Relaxed surfaces of BiTi6S13Cl (P3)

Miller indices refer to the conventional cell with roughly a = 9.2 Å, c = 5.5 Å. A slab's termination, or an adsorbate's site, needn't be the most stable one. Unless it was free, the lattice is the bulk crystal's, which may come from another functional.

A (0001) slab (2 Bi, 2 Cl, 26 S and 12 Ti atoms), relaxed in r2SCAN+rVV10 with the first 14 atoms held:
42
Lattice="9.3165 0 0 -4.6582 8.0683 0 0 0 23.3559" pbc="T T F"
S 3.928 0.784 10.167
S 0.727 2.212 10.242
S 6.674 3.01 10.167
S 3.373 4.275 10.167
Cl 0 5.379 10.167
S -3.106 6.333 10.242
S 2.379 7.592 10.242
S 2.194 0.452 13.114
S 7.828 1.674 13.114
S 3.953 5.942 13.114
S 4.658 2.689 13.184
S 1.3 3.835 13.185
S -1.987 5.025 13.185
S 0.687 7.277 13.185
S 2.199 0.454 7.349
S 7.824 1.677 7.349
S 3.952 5.937 7.349
S 4.658 2.689 7.428
S 1.298 3.831 7.418
S -1.989 5.028 7.418
S 0.691 7.277 7.418
Ti -0.7 3.381 8.683
Ti 2.08 5.771 8.683
Ti -1.38 6.984 8.683
Ti 5.905 1.152 8.826
Ti 2.703 2.379 8.826
Ti 5.367 4.538 8.826
Bi 0 0 8.916
Ti -0.705 3.381 14.449
Ti 2.082 5.767 14.449
Ti -1.378 6.988 14.449
Ti 5.908 1.155 14.582
Ti 2.704 2.374 14.582
Ti 5.362 4.539 14.582
Bi 0 0 14.702
S 3.923 0.784 15.929
S 6.676 3.005 15.929
S 3.376 4.279 15.929
Cl 0 5.379 15.933
S 0.727 2.217 16.01
S -3.102 6.33 16.01
S 2.375 7.59 16.01
